Relaxed structures: Fm-3m PbS(110) on I41/amd ScPO4(100)

3 cells of PbS(110) on 2 of ScPO4(100), with [001] along [001]; the film is strained by +4.1% and −2.5% in the plane and −2.1% along its normal. The learned potential PET-MAD placed the film on the substrate, for up to three pairs of terminations. DFT then relaxed up to 6 Å on each side of the interface, with the rest of the substrate held and the rest of the film rigid, and the same atoms of each slab alone.

The interface (96 O, 24 P, 33 Pb, 33 S and 24 Sc atoms), relaxed in r2SCAN+rVV10:
210
Lattice="5.7973 0 0 0 13.1245 0 0 0 56" pbc="T T F"
O 5.401 0 7.384
O 4.744 3.28 7.382
O 5.401 6.562 7.384
O 4.744 9.842 7.382
P 4.351 -0.001 8.47
O 3.33 1.168 8.456
O 1.02 2.113 8.455
P 5.794 3.281 8.468
O 1.019 4.45 8.453
O 3.327 5.394 8.452
P 4.351 6.561 8.47
O 3.33 7.73 8.456
O 1.02 8.675 8.455
P 5.794 9.843 8.468
O 1.019 11.012 8.453
O 3.327 11.956 8.452
Sc 1.358 -0.001 8.626
Sc 2.99 3.281 8.629
Sc 1.358 6.562 8.626
Sc 2.99 9.844 8.629
O 4.89 3.282 9.752
O 5.255 6.56 9.752
O 4.89 9.844 9.752
O 5.255 13.123 9.752
O 2.434 3.282 10.655
O 1.911 6.561 10.655
O 2.434 9.844 10.655
O 1.911 13.123 10.655
P 2.894 0 11.841
Sc 5.777 0.001 11.829
O 3.864 1.189 11.839
O 0.482 2.093 11.839
P 1.454 3.281 11.842
Sc 4.371 3.283 11.828
O 0.483 4.469 11.842
O 3.865 5.374 11.841
P 2.894 6.562 11.841
Sc 5.777 6.564 11.829
O 3.864 7.751 11.839
O 0.482 8.655 11.839
P 1.454 9.843 11.842
Sc 4.371 9.845 11.828
O 0.483 11.031 11.842
O 3.865 11.936 11.841
O 1.927 0 13.027
O 2.421 3.281 13.027
O 1.927 6.562 13.027
O 2.421 9.843 13.027
O 5.32 0 13.936
O 4.825 3.281 13.936
O 5.32 6.562 13.936
O 4.825 9.843 13.936
Sc 1.449 0 15.122
P 4.348 0 15.122
O 3.376 1.186 15.122
O 0.972 2.095 15.122
P 0 3.281 15.122
Sc 2.899 3.281 15.122
O 0.972 4.467 15.122
O 3.376 5.376 15.122
Sc 1.449 6.562 15.122
P 4.348 6.562 15.122
O 3.376 7.748 15.122
O 0.972 8.657 15.122
P 0 9.843 15.122
Sc 2.899 9.843 15.122
O 0.972 11.029 15.122
O 3.376 11.938 15.122
O 5.32 0 16.308
O 4.825 3.281 16.308
O 5.32 6.562 16.308
O 4.825 9.843 16.308
O 1.927 0 17.217
O 2.421 3.281 17.217
O 1.927 6.562 17.217
O 2.421 9.843 17.217
Sc 0 0 18.403
P 2.899 0 18.403
O 3.871 1.186 18.403
O 0.477 2.095 18.403
P 1.449 3.281 18.403
Sc 4.348 3.281 18.403
O 0.477 4.467 18.403
O 3.871 5.376 18.403
Sc 0 6.562 18.403
P 2.899 6.562 18.403
O 3.871 7.748 18.403
O 0.477 8.657 18.403
P 1.449 9.843 18.403
Sc 4.348 9.843 18.403
O 0.477 11.029 18.403
O 3.871 11.938 18.403
O 1.927 0 19.589
O 2.421 3.281 19.589
O 1.927 6.562 19.589
O 2.421 9.843 19.589
O 5.32 0 20.498
O 4.825 3.281 20.498
O 5.32 6.562 20.498
O 4.825 9.843 20.498
Sc 1.448 0.015 21.682
P 4.354 -0.001 21.695
O 3.38 1.188 21.687
O 0.975 2.099 21.683
Sc 2.906 3.283 21.68
P 5.796 3.287 21.691
O 0.975 4.474 21.677
O 3.378 5.383 21.692
Sc 1.454 6.554 21.684
P 4.354 6.57 21.695
O 3.377 7.758 21.69
O 0.976 8.658 21.689
P 0.006 9.846 21.678
Sc 2.891 9.85 21.67
O 0.976 11.034 21.682
O 3.375 11.936 21.686
O 4.822 3.293 22.879
O 5.335 6.577 22.881
O 4.819 9.85 22.865
O 5.332 13.116 22.88
O 2.404 3.296 23.74
O 1.943 0.035 23.751
O 1.944 6.544 23.769
O 2.405 9.866 23.773
P 2.922 0.033 24.937
P 1.432 3.295 24.931
O 3.873 7.772 24.935
Sc 4.312 9.858 24.88
O 3.873 11.944 24.937
Sc 0.03 0.008 25.028
O 3.935 1.19 24.976
O 0.446 2.115 24.969
Sc 4.338 3.297 25.022
O 0.457 4.484 24.969
O 3.935 5.407 25.01
Sc 0.037 6.59 25.002
P 2.918 6.562 24.961
O 0.464 8.681 24.984
P 1.458 9.86 24.993
O 0.453 11.03 25.007
O 1.943 0.086 26.112
O 2.433 3.281 26.087
O 1.938 6.528 26.138
O 2.453 9.862 26.161
S 4.942 3.389 27.825
S 5.198 7.563 27.802
S 5.212 12.402 27.756
Pb 2.231 7.892 28.175
Pb 2.239 12.025 28.199
Pb 2.192 3.429 28.422
Pb 5.124 1.201 29.762
Pb 5.121 5.639 29.812
S 2.258 1.057 30.028
S 2.265 5.782 30.09
Pb 5.117 9.95 30.07
S 2.161 9.948 30.272
S 5.105 7.856 32.04
S 5.101 12.074 32.055
Pb 2.227 3.43 32.245
S 5.128 3.424 32.214
Pb 2.215 7.803 32.205
Pb 2.214 12.151 32.198
S 2.22 1.233 34.191
Pb 5.118 1.233 34.191
S 2.22 5.608 34.191
Pb 5.118 5.608 34.191
S 2.22 9.983 34.191
Pb 5.118 9.983 34.191
Pb 2.22 3.421 36.248
S 5.118 3.421 36.248
Pb 2.22 7.795 36.248
S 5.118 7.795 36.248
Pb 2.22 12.17 36.248
S 5.118 12.17 36.248
S 2.22 1.233 38.306
Pb 5.118 1.233 38.306
S 2.22 5.608 38.306
Pb 5.118 5.608 38.306
S 2.22 9.983 38.306
Pb 5.118 9.983 38.306
Pb 2.22 3.421 40.363
S 5.118 3.421 40.363
Pb 2.22 7.795 40.363
S 5.118 7.795 40.363
Pb 2.22 12.17 40.363
S 5.118 12.17 40.363
S 2.22 1.233 42.42
Pb 5.118 1.233 42.42
S 2.22 5.608 42.42
Pb 5.118 5.608 42.42
S 2.22 9.983 42.42
Pb 5.118 9.983 42.42
Pb 2.2 3.423 44.388
S 5.12 3.421 44.356
Pb 2.2 7.797 44.388
S 5.12 7.795 44.356
Pb 2.2 12.172 44.388
S 5.12 12.17 44.356
Pb 5.12 1.234 46.642
Pb 5.12 5.609 46.642
Pb 5.12 9.983 46.642
S 2.22 1.234 46.742
S 2.22 5.609 46.742
S 2.22 9.984 46.742
S 5.113 3.424 48.413
S 5.113 7.799 48.413
S 5.113 12.174 48.413
Pb 2.23 3.424 48.522
Pb 2.23 7.799 48.522
Pb 2.23 12.174 48.522

The strained slab of Fm-3m PbS(110) alone (33 Pb and 33 S atoms), relaxed in r2SCAN+rVV10:
66
Lattice="5.7973 0 0 0 13.1245 0 0 0 33.6" pbc="T T F"
Pb 2.344 3.515 6.6
Pb 2.072 7.886 6.6
Pb 2.346 12.258 6.6
S 5.045 3.511 6.688
S 5.158 7.886 6.691
S 5.045 12.26 6.689
S 2.209 1.325 8.38
S 2.205 5.7 8.384
S 2.204 10.07 8.384
Pb 5.129 1.325 8.469
Pb 5.103 5.699 8.472
Pb 5.102 10.072 8.473
Pb 2.207 3.51 10.715
S 5.098 3.509 10.748
Pb 2.231 7.885 10.714
S 5.056 7.884 10.747
Pb 2.206 12.26 10.715
S 5.099 12.26 10.748
S 2.201 1.322 12.692
Pb 5.1 1.322 12.692
S 2.201 5.697 12.692
Pb 5.1 5.697 12.692
S 2.201 10.071 12.692
Pb 5.1 10.071 12.692
Pb 2.201 3.509 14.749
S 5.1 3.509 14.749
Pb 2.201 7.884 14.749
S 5.1 7.884 14.749
Pb 2.201 12.259 14.749
S 5.1 12.259 14.749
S 2.201 1.322 16.807
Pb 5.1 1.322 16.807
S 2.201 5.697 16.807
Pb 5.1 5.697 16.807
S 2.201 10.071 16.807
Pb 5.1 10.071 16.807
Pb 2.201 3.509 18.864
S 5.1 3.509 18.864
Pb 2.201 7.884 18.864
S 5.1 7.884 18.864
Pb 2.201 12.259 18.864
S 5.1 12.259 18.864
S 2.201 1.322 20.921
Pb 5.1 1.322 20.921
S 2.201 5.697 20.921
Pb 5.1 5.697 20.921
S 2.201 10.071 20.921
Pb 5.1 10.071 20.921
Pb 2.182 3.511 22.889
S 5.101 3.509 22.857
Pb 2.182 7.886 22.889
S 5.101 7.884 22.857
Pb 2.182 12.261 22.889
S 5.101 12.259 22.857
Pb 5.102 1.322 25.143
Pb 5.102 5.697 25.143
Pb 5.102 10.072 25.143
S 2.201 1.323 25.243
S 2.201 5.698 25.243
S 2.201 10.073 25.243
S 5.094 3.513 26.914
S 5.094 7.888 26.914
S 5.094 12.262 26.914
Pb 2.211 3.513 27.022
Pb 2.211 7.888 27.022
Pb 2.211 12.262 27.022
